Relaxed point defects in PtGe64 (R-3m)

Each is one defect in a periodic cell, named by the atoms that it adds and removes. Nearby atoms may have rearranged, and its site needn't be the most stable one. Unless it was free, the lattice is the bulk crystal's, which may come from another functional.

One interstitial Cu atom (CuGe64Pt, charge +1), relaxed in r2SCAN:
66
Lattice="-8.0598 -4.6533 -6.5814 -8.0598 4.6533 6.5814 0 9.3066 -6.5814" pbc="T T T"
Ge -8.045 2.308 -10.274
Ge -10.128 5.804 -10.241
Ge -6.019 5.81 -10.23
Ge -8.073 4.651 -9.499
Ge -7.861 -2.125 -7.067
Ge -2.023 7.921 -7.085
Ge -5.975 1.216 -7.019
Ge -10.064 1.252 -6.999
Ge -12.098 4.658 -6.963
Ge -8.063 4.656 -7.03
Ge -4.021 4.658 -6.964
Ge -14.039 8.053 -7.019
Ge -10.059 8.14 -7.015
Ge -6.035 8.149 -6.99
Cu -10.033 -1.236 -6.517
Ge -6.049 3.521 -6.189
Ge -8.051 6.98 -6.191
Ge -7.98 0.158 -6.092
Ge -10.073 3.55 -6.129
Ge -12.034 6.967 -6.125
Ge -4.055 6.97 -6.118
Ge -14.093 3.504 -3.752
Ge -12.091 -0.002 -3.699
Ge -4.031 -0.023 -3.721
Ge -10.064 3.5 -3.674
Ge -6.056 3.491 -3.732
Ge -2.01 3.5 -3.699
Ge -12.074 6.994 -3.669
Ge -8.058 6.971 -3.727
Ge -4.022 6.997 -3.666
Ge -10.083 10.446 -3.743
Ge -6.051 10.463 -3.682
Ge -8.044 0.021 -3.645
Ge -10.076 -1.167 -2.895
Ge -6.03 -1.164 -2.865
Ge -12.098 2.334 -2.917
Ge -4.04 2.317 -2.947
Ge -14.087 5.816 -2.889
Ge -10.061 5.829 -2.857
Ge -6.044 5.816 -2.902
Ge -2.006 5.826 -2.877
Ge -8.073 9.296 -2.91
Ge -8.052 2.35 -2.845
Ge -12.071 9.314 -2.836
Ge -4.053 9.311 -2.822
Ge -12.063 2.335 -0.464
Ge -4.179 2.321 -0.494
Ge -8.065 9.233 -0.458
Ge -8.085 2.344 -0.387
Ge -10.06 5.813 -0.393
Ge -6.071 5.831 -0.446
Pt -0.106 0.162 -0.027
Ge -10.086 1.149 0.385
Ge -6.115 1.147 0.446
Ge -12.077 4.645 0.404
Ge -8.051 4.667 0.446
Ge -4.081 4.688 0.423
Ge -10.082 8.138 0.425
Ge -6.038 8.139 0.388
Ge -8 11.509 0.439
Ge -2.305 1.026 0.491
Ge -13.957 1.135 0.492
Ge -8.048 4.67 2.915
Ge -10.075 3.457 3.643
Ge -6.033 3.48 3.698
Ge -8.032 7.029 3.66

One interstitial Cu atom (CuGe64Pt, charge +3), relaxed in r2SCAN:
66
Lattice="-8.0598 -4.6533 -6.5814 -8.0598 4.6533 6.5814 0 9.3066 -6.5814" pbc="T T T"
Ge -10.11 5.834 -10.27
Ge -6 5.829 -10.272
Ge -8.049 2.305 -10.239
Ge -8.056 4.665 -9.551
Ge -8.072 -2.23 -7.076
Ge -8.021 4.692 -7.094
Ge -9.973 1.103 -6.985
Ge -6.048 1.159 -6.961
Ge -4.036 4.633 -6.983
Ge -12.09 4.736 -7.012
Ge -13.923 8.143 -7.044
Ge -6.023 8.139 -6.972
Ge -2.195 8.14 -7.04
Ge -10.075 8.153 -6.974
Ge -9.975 3.526 -6.175
Ge -6.065 3.495 -6.194
Ge -8.054 6.969 -6.162
Ge -4.068 6.9 -6.056
Ge -8.005 -0.021 -6.032
Ge -12.034 6.962 -6.019
Ge -2.006 3.508 -3.763
Ge -12.066 -0.017 -3.712
Ge -4.043 -0.017 -3.739
Ge -14.119 3.524 -3.736
Ge -10.044 3.51 -3.721
Ge -6.068 3.5 -3.745
Ge -8.064 6.974 -3.713
Ge -10.101 10.483 -3.746
Ge -6.03 10.481 -3.746
Ge -8.048 -0.017 -3.594
Ge -12.085 6.98 -3.583
Ge -4.026 6.972 -3.607
Ge -12.089 2.333 -2.981
Ge -4.029 2.325 -3.001
Ge -8.065 9.324 -2.993
Ge -8.052 2.333 -2.872
Ge -6.071 5.796 -2.867
Ge -4.048 9.321 -2.876
Ge -10.083 -1.173 -2.838
Ge -6.014 -1.176 -2.839
Ge -14.109 5.798 -2.821
Ge -10.046 5.806 -2.838
Ge -1.997 5.783 -2.849
Ge -12.071 9.322 -2.844
Ge -4.082 2.345 -0.566
Ge -8.111 9.329 -0.554
Ge -12.048 2.404 -0.53
Ge -8.06 2.336 -0.423
Ge -10.052 5.813 -0.389
Ge -6.141 5.778 -0.415
Pt 0.001 0 -0.001
Cu -4.037 6.988 0.004
Ge -10.092 1.167 0.387
Ge -6.04 1.153 0.39
Ge -4.024 4.575 0.422
Ge -12.079 4.672 0.399
Ge -10.066 8.149 0.378
Ge -6.146 8.205 0.399
Ge -13.921 1.164 0.456
Ge -2.195 1.163 0.46
Ge -8.095 4.614 0.507
Ge -8.044 11.537 0.492
Ge -8.059 4.642 2.964
Ge -10.113 3.478 3.688
Ge -6.006 3.474 3.686
Ge -8.066 7.002 3.656

One interstitial Cu atom (CuGe64Pt, charge -1), loosely relaxed in r2SCAN:
66
Lattice="-8.0598 -4.6533 -6.5814 -8.0598 4.6533 6.5814 0 9.3066 -6.5814" pbc="T T T"
Pt -8.061 4.668 -12.782
Ge -8.057 2.235 -10.304
Ge -10.168 5.871 -10.305
Ge -5.953 5.869 -10.304
Ge -8.061 4.687 -9.835
Ge -8.056 4.624 -7.326
Ge -8.058 -2.23 -6.985
Ge -10.071 1.156 -6.961
Ge -6.045 1.154 -6.96
Ge -14.054 8.078 -6.997
Ge -10.076 8.131 -6.968
Ge -6.039 8.133 -6.97
Ge -2.063 8.075 -6.998
Ge -12.086 4.668 -6.937
Ge -4.028 4.668 -6.939
Ge -10.023 3.516 -6.222
Ge -6.091 3.517 -6.229
Ge -8.056 6.942 -6.22
Ge -8.059 0.046 -6.098
Ge -12.067 6.989 -6.096
Ge -4.05 6.988 -6.096
Cu -8.07 4.678 -4.867
Ge -12.087 -0.021 -3.716
Ge -4.031 -0.019 -3.717
Ge -14.138 3.496 -3.713
Ge -10.056 3.472 -3.707
Ge -6.077 3.484 -3.715
Ge -1.992 3.496 -3.71
Ge -8.055 6.96 -3.701
Ge -10.097 10.482 -3.705
Ge -6.027 10.481 -3.702
Ge -8.058 -0.016 -3.647
Ge -12.095 6.973 -3.644
Ge -4.017 6.977 -3.642
Ge -12.111 2.343 -2.951
Ge -4.023 2.346 -2.953
Ge -8.062 9.326 -2.949
Ge -10.09 -1.137 -2.836
Ge -6.026 -1.137 -2.837
Ge -8.061 2.311 -2.82
Ge -14.105 5.814 -2.834
Ge -10.074 5.82 -2.832
Ge -6.036 5.825 -2.828
Ge -2.009 5.815 -2.835
Ge -12.075 9.308 -2.822
Ge -4.046 9.312 -2.82
Ge -12.011 2.353 -0.514
Ge -4.11 2.356 -0.515
Ge -8.06 9.184 -0.502
Ge -8.058 2.324 -0.35
Ge -10.075 5.789 -0.37
Ge -6.04 5.791 -0.368
Ge -10.074 1.161 0.422
Ge -6.043 1.161 0.425
Ge -13.96 1.267 0.427
Ge -2.159 1.268 0.424
Ge -12.092 4.651 0.419
Ge -4.023 4.653 0.42
Ge -10.076 8.128 0.42
Ge -6.042 8.13 0.418
Ge -8.057 11.446 0.41
Ge -8.058 4.66 0.472
Ge -8.058 4.646 2.934
Ge -10.092 3.5 3.719
Ge -6.026 3.499 3.719
Ge -8.064 6.992 3.725

One interstitial Cu atom (CuGe64Pt, charge +2, atomic moments summing to 0.7 μB), loosely relaxed in r2SCAN:
66
Lattice="-8.0598 -4.6533 -6.5814 -8.0598 4.6533 6.5814 0 9.3066 -6.5814" pbc="T T T"
Ge -8.059 2.311 -10.263
Ge -10.209 5.795 -10.21
Ge -5.939 5.81 -10.227
Ge -8.069 4.663 -9.498
Ge -7.998 -2.101 -7.157
Ge -10.089 1.191 -6.977
Ge -6.027 1.193 -6.976
Ge -12.098 4.635 -6.956
Ge -4.024 4.635 -6.964
Ge -8.059 4.688 -7.027
Ge -14.044 8.05 -7.036
Ge -2.08 8.04 -7.036
Ge -10.078 8.152 -6.968
Ge -6.041 8.154 -6.969
Pt -8.071 -4.421 -6.511
Ge -10.055 3.518 -6.184
Ge -6.062 3.519 -6.184
Ge -8.06 6.991 -6.159
Ge -8.058 0.096 -6.108
Ge -12.052 6.94 -6.11
Ge -4.072 6.935 -6.11
Cu -8.099 -2.51 -4.645
Ge -12.097 0.01 -3.709
Ge -4.018 0.009 -3.709
Ge -14.107 3.517 -3.749
Ge -10.062 3.496 -3.729
Ge -6.057 3.493 -3.728
Ge -2.014 3.517 -3.747
Ge -12.089 6.957 -3.659
Ge -8.059 6.976 -3.702
Ge -4.031 6.955 -3.659
Ge -10.083 10.469 -3.732
Ge -6.047 10.471 -3.733
Ge -8.059 -0.02 -3.644
Ge -12.096 2.348 -2.943
Ge -8.061 2.347 -2.868
Ge -4.023 2.347 -2.941
Ge -10.06 5.806 -2.864
Ge -6.059 5.803 -2.863
Ge -2.007 5.81 -2.85
Ge -8.064 9.314 -2.936
Ge -10.115 -1.159 -2.844
Ge -6.005 -1.154 -2.845
Ge -14.11 5.809 -2.85
Ge -12.026 9.265 -2.822
Ge -4.12 9.257 -2.811
Ge -12.033 2.411 -0.494
Ge -4.069 2.413 -0.491
Ge -8.059 9.27 -0.484
Ge -8.054 2.335 -0.411
Ge -10.062 5.814 -0.406
Ge -6.057 5.814 -0.405
Ge -10.076 1.172 0.394
Ge -6.031 1.175 0.392
Ge -12.083 4.688 0.422
Ge -8.06 4.653 0.426
Ge -4.035 4.691 0.423
Ge -10.062 8.142 0.389
Ge -6.058 8.14 0.39
Ge -13.838 1.094 0.479
Ge -2.291 1.075 0.495
Ge -8.061 11.544 0.452
Ge -8.059 4.631 2.893
Ge -8.059 6.991 3.585
Ge -10.087 3.472 3.681
Ge -6.031 3.474 3.682
